Relaxed structures: Pna21 CdP2(100) on P63mc ZnO(10-10)

3 cells of CdP2(100) on 5 of ZnO(10-10), with [001] along [0001]; the film is strained by +0.6% and −0.3% in the plane and −0.1% along its normal. The learned potential PET-MAD placed the film on the substrate, for up to three pairs of terminations. DFT then relaxed up to 6 Å on each side of the interface, with the rest of the substrate held and the rest of the film rigid, and the same atoms of each slab alone.

The interface (24 Cd, 80 O, 48 P and 80 Zn atoms), relaxed in r2SCAN+rVV10:
232
Lattice="0 5.2019 0 -16.1602 0 0 0 0 53.76" pbc="T T F"
O -14.547 3.217 6.861
O -11.315 3.217 6.861
O -8.083 3.217 6.861
O -4.851 3.217 6.861
O -1.619 3.217 6.861
Zn -14.551 5.027 7.185
Zn -11.319 5.027 7.185
Zn -8.087 5.027 7.185
Zn -4.855 5.027 7.185
Zn -1.623 5.027 7.185
Zn -12.931 2.608 7.663
Zn -9.699 2.608 7.663
Zn -6.467 2.608 7.663
Zn -3.235 2.608 7.663
Zn -0.003 2.608 7.663
O -12.935 0.644 7.789
O -9.703 0.644 7.789
O -6.471 0.644 7.789
O -3.239 0.644 7.789
O -0.007 0.644 7.789
O -12.929 3.235 9.619
O -9.697 3.235 9.619
O -6.465 3.235 9.619
O -3.233 3.235 9.619
O -0.001 3.235 9.619
Zn -12.93 5.194 9.692
Zn -9.698 5.194 9.692
Zn -6.465 5.194 9.692
Zn -3.233 5.194 9.692
Zn -0.002 5.194 9.692
Zn -14.545 2.624 10.537
Zn -11.313 2.624 10.537
Zn -8.081 2.624 10.537
Zn -4.849 2.624 10.537
Zn -1.617 2.624 10.537
O -14.545 0.644 10.568
O -11.313 0.644 10.568
O -8.081 0.644 10.568
O -4.849 0.644 10.568
O -1.617 0.644 10.568
Zn -14.544 0.002 12.422
Zn -11.312 0.002 12.422
Zn -8.08 0.002 12.422
Zn -4.848 0.002 12.422
Zn -1.616 0.002 12.422
O -14.544 3.228 12.422
O -11.312 3.228 12.422
O -8.08 3.228 12.422
O -4.848 3.228 12.422
O -1.616 3.228 12.422
O -12.928 0.627 13.355
O -9.696 0.627 13.355
O -6.464 0.627 13.355
O -3.232 0.627 13.355
O 0 0.627 13.355
Zn -12.928 2.603 13.355
Zn -9.696 2.603 13.355
Zn -6.464 2.603 13.355
Zn -3.232 2.603 13.355
Zn 0 2.603 13.355
Zn -12.928 0.002 15.221
Zn -9.696 0.002 15.221
Zn -6.464 0.002 15.221
Zn -3.232 0.002 15.221
Zn 0 0.002 15.221
O -12.928 3.228 15.221
O -9.696 3.228 15.221
O -6.464 3.228 15.221
O -3.232 3.228 15.221
O 0 3.228 15.221
O -14.544 0.627 16.154
O -11.312 0.627 16.154
O -8.08 0.627 16.154
O -4.848 0.627 16.154
O -1.616 0.627 16.154
Zn -14.544 2.603 16.154
Zn -11.312 2.603 16.154
Zn -8.08 2.603 16.154
Zn -4.848 2.603 16.154
Zn -1.616 2.603 16.154
Zn -14.544 0.002 18.02
Zn -11.312 0.002 18.02
Zn -8.08 0.002 18.02
Zn -4.848 0.002 18.02
Zn -1.616 0.002 18.02
O -14.544 3.228 18.02
O -11.312 3.228 18.02
O -8.08 3.228 18.02
O -4.848 3.228 18.02
O -1.616 3.228 18.02
O -12.928 0.627 18.953
O -9.696 0.627 18.953
O -6.464 0.627 18.953
O -3.232 0.627 18.953
O 0 0.627 18.953
Zn -12.928 2.603 18.953
Zn -9.696 2.603 18.953
Zn -6.464 2.603 18.953
Zn -3.232 2.603 18.953
Zn 0 2.603 18.953
Zn -12.928 0.002 20.82
Zn -9.696 0.002 20.82
Zn -6.464 0.002 20.82
Zn -3.232 0.002 20.82
Zn 0 0.002 20.82
O -12.928 3.228 20.82
O -9.696 3.228 20.82
O -6.464 3.228 20.82
O -3.232 3.228 20.82
O 0 3.228 20.82
O -14.544 0.627 21.753
O -11.312 0.627 21.753
O -8.08 0.627 21.753
O -4.848 0.627 21.753
O -1.616 0.627 21.753
Zn -14.544 2.603 21.753
Zn -11.312 2.603 21.753
Zn -8.08 2.603 21.753
Zn -4.848 2.603 21.753
Zn -1.616 2.603 21.753
Zn -11.294 0.011 23.608
Zn -8.054 0.002 23.628
Zn -1.605 0 23.615
O -14.554 3.22 23.616
O -11.288 3.238 23.611
O -8.079 3.224 23.625
O -4.811 3.227 23.613
O -1.657 3.225 23.631
Zn -14.572 5.197 23.619
Zn -4.854 5.197 23.602
O -12.936 0.625 24.489
O -9.678 0.631 24.529
O -3.235 0.632 24.502
Zn -12.903 2.588 24.483
Zn -6.43 2.584 24.48
Zn -0.035 2.58 24.488
O -6.441 0.618 24.574
O -0.007 0.613 24.589
Zn -9.7 2.598 24.554
Zn -3.247 2.598 24.633
O -6.405 3.242 26.33
Zn -3.256 5.174 26.325
Zn -9.745 0.019 26.414
O -12.894 3.223 26.356
O -0.006 3.232 26.362
Zn -12.853 5.193 26.354
Zn -6.343 0.01 26.476
Zn -0.063 0.001 26.508
O -9.701 3.234 26.455
O -3.278 3.195 26.536
Zn -14.529 2.481 26.96
Zn -8.027 2.546 27.059
O -8.057 0.644 27.246
O -14.512 0.613 27.29
O -1.7 0.641 27.307
O -11.321 0.662 27.262
O -4.745 0.622 27.416
Zn -11.301 2.556 27.442
Zn -1.57 2.567 27.379
Zn -4.926 2.55 27.489
Cd -3.075 0.112 29.2
Cd -13.808 0.044 29.323
Cd -8.28 5.101 29.314
P -6.355 3.268 29.463
P -11.947 3.427 29.512
P -1.308 3.368 29.58
P -15.868 4.389 30.613
P -10.384 4.433 30.626
P -4.981 4.404 30.714
P -7.402 1.82 30.764
P -12.825 1.88 30.821
P -2.137 1.834 30.882
P -11.277 0.803 31.906
P -5.937 0.75 31.94
P -0.56 0.77 31.915
Cd -14.911 2.604 32.235
Cd -9.447 2.618 32.212
Cd -4.143 2.562 32.305
Cd -12.186 5.185 34.164
Cd -6.8 5.185 34.164
Cd -1.413 5.185 34.164
P -14.035 3.388 34.508
P -8.648 3.388 34.508
P -3.261 3.388 34.508
P -15.578 4.4 35.639
P -10.191 4.4 35.639
P -4.804 4.4 35.639
P -13.131 1.795 35.738
P -7.744 1.795 35.738
P -2.357 1.795 35.738
P -14.659 0.787 36.874
P -9.272 0.787 36.874
P -3.886 0.787 36.874
Cd -11.124 2.568 37.205
Cd -5.737 2.568 37.205
Cd -0.351 2.568 37.205
Cd -13.819 5.169 39.13
Cd -8.432 5.169 39.13
Cd -3.046 5.169 39.13
P -11.97 3.385 39.46
P -6.584 3.385 39.46
P -1.197 3.385 39.46
P -15.828 4.398 40.593
P -10.441 4.398 40.593
P -5.054 4.398 40.593
P -12.882 1.798 40.698
P -7.496 1.798 40.698
P -2.109 1.798 40.698
P -11.336 0.788 41.827
P -5.949 0.788 41.827
P -0.562 0.788 41.827
Cd -14.877 2.59 42.167
Cd -9.49 2.59 42.167
Cd -4.103 2.59 42.167
Cd -12.204 5.176 44.053
Cd -6.817 5.176 44.053
Cd -1.431 5.176 44.053
P -14.027 3.394 44.399
P -8.64 3.394 44.399
P -3.253 3.394 44.399
P -15.544 4.476 45.508
P -10.158 4.476 45.508
P -4.771 4.476 45.508
P -13.202 1.756 45.644
P -7.815 1.756 45.644
P -2.428 1.756 45.644
Cd -11.003 2.379 46.656
Cd -5.616 2.379 46.656
Cd -0.229 2.379 46.656
P -14.541 0.647 46.943
P -9.154 0.647 46.943
P -3.767 0.647 46.943

The strained slab of Pna21 CdP2(100) alone (24 Cd and 48 P atoms), relaxed in r2SCAN+rVV10:
72
Lattice="0 5.2019 0 -16.1602 0 0 0 0 30.72" pbc="T T F"
P -11.785 3.26 6.558
P -6.398 3.26 6.558
P -1.011 3.26 6.558
Cd -13.641 4.977 6.838
Cd -8.254 4.978 6.838
Cd -2.867 4.977 6.837
P -15.839 4.371 7.87
P -10.453 4.371 7.87
P -5.066 4.371 7.87
P -12.803 1.884 7.984
P -7.416 1.885 7.984
P -2.03 1.884 7.984
P -11.301 0.798 9.114
P -5.914 0.798 9.114
P -0.527 0.798 9.114
Cd -14.852 2.583 9.456
Cd -9.465 2.583 9.456
Cd -4.078 2.583 9.455
Cd -12.145 5.191 11.358
Cd -6.758 5.191 11.358
Cd -1.372 5.191 11.358
P -13.993 3.394 11.703
P -8.607 3.394 11.703
P -3.22 3.394 11.703
P -15.537 4.407 12.834
P -10.15 4.407 12.834
P -4.763 4.407 12.834
P -13.089 1.802 12.932
P -7.703 1.802 12.932
P -2.316 1.802 12.932
P -14.618 0.793 14.069
P -9.231 0.793 14.069
P -3.844 0.793 14.069
Cd -11.083 2.574 14.399
Cd -5.696 2.574 14.399
Cd -0.309 2.574 14.399
Cd -13.778 5.175 16.324
Cd -8.391 5.175 16.324
Cd -3.004 5.175 16.324
P -11.929 3.392 16.655
P -6.543 3.392 16.655
P -1.156 3.392 16.655
P -15.787 4.404 17.788
P -10.4 4.404 17.788
P -5.013 4.404 17.788
P -12.841 1.804 17.893
P -7.454 1.804 17.893
P -2.068 1.804 17.893
P -11.294 0.794 19.022
P -5.908 0.794 19.022
P -0.521 0.794 19.022
Cd -14.835 2.596 19.361
Cd -9.448 2.596 19.361
Cd -4.062 2.596 19.361
Cd -12.163 5.182 21.248
Cd -6.776 5.182 21.248
Cd -1.389 5.182 21.248
P -13.985 3.401 21.594
P -8.598 3.401 21.594
P -3.212 3.401 21.594
P -15.503 4.483 22.703
P -10.116 4.483 22.703
P -4.73 4.483 22.703
P -13.16 1.762 22.838
P -7.774 1.762 22.838
P -2.387 1.762 22.838
Cd -10.961 2.385 23.85
Cd -5.575 2.385 23.85
Cd -0.188 2.385 23.85
P -14.5 0.653 24.138
P -9.113 0.653 24.138
P -3.726 0.653 24.138
